Relaxed crystal structures

Hf4Ta4C7 (R3m), no spin, relaxed in r2SCAN:
{"group": "R3m", "cell": {"a": 6.406, "c": 15.741}, "sites": [["Hf", "3a", 0, 0, 0], ["Hf", "9b", 0.503, 0.497, 0.0012], ["Ta", "3a", 0, 0, 0.4999], ["Ta", "9b", 0.4939, 0.5061, 0.4971], ["C", "3a", 0, 0, 0.7515], ["C", "9b", 0.4998, 0.5002, 0.7533], ["C", "9b", 0.4999, 0.5001, 0.2464]]}

Ti4Ta4C7 (R3m), no spin, relaxed in r2SCAN:
{"group": "R3m", "cell": {"a": 6.21, "c": 15.187}, "sites": [["Ti", "3a", 0, 0, 0], ["Ti", "9b", 0.5064, 0.4936, 0.0032], ["Ta", "3a", 0, 0, 0.5], ["Ta", "9b", 0.4969, 0.5031, 0.4985], ["C", "3a", 0, 0, 0.7496], ["C", "9b", 0.5008, 0.4992, 0.7483], ["C", "9b", 0.5, 0.5, 0.2514]]}

HfTa2C3 (Immm), relaxed in PBEsol:
{"group": "Immm", "cell": {"a": 3.172, "b": 9.524, "c": 4.489}, "sites": [["Hf", "2a", 0, 0, 0], ["Ta", "4g", 0, 0.3347, 0], ["C", "2c", 0.5, 0.5, 0], ["C", "4h", 0, 0.3297, 0.5]]}

Ta2CN (P63/mmc), relaxed in r2SCAN:
{"group": "P6_3/mmc", "cell": {"a": 3.008, "c": 11.15}, "sites": [["Ta", "4f", "1/3", "2/3", 0.1193], ["C", "2a", 0, 0, 0], ["N", "2b", 0, 0, 0.25]]}

Hf2Ta3C5 (C2/m), relaxed in r2SCAN:
{"group": "C2/m", "cell": {"a": 10.623, "b": 3.198, "c": 7.841, "beta": 119.56}, "sites": [["Hf", "4i", 0.2008, 0, 0.8005], ["Ta", "2a", 0, 0, 0], ["Ta", "4i", 0.3999, 0, 0.5978], ["C", "2c", 0, 0, 0.5], ["C", "4i", 0.197, 0, 0.3021], ["C", "4i", 0.4056, 0, 0.103]]}

HfTa2C3 (P-3m1), relaxed in r2SCAN:
{"group": "P-3m1", "cell": {"a": 3.195, "c": 7.816}, "sites": [["Hf", "1a", 0, 0, 0], ["Ta", "2d", "1/3", "2/3", 0.6616], ["C", "2d", "1/3", "2/3", 0.1745], ["C", "1b", 0, 0, 0.5]]}
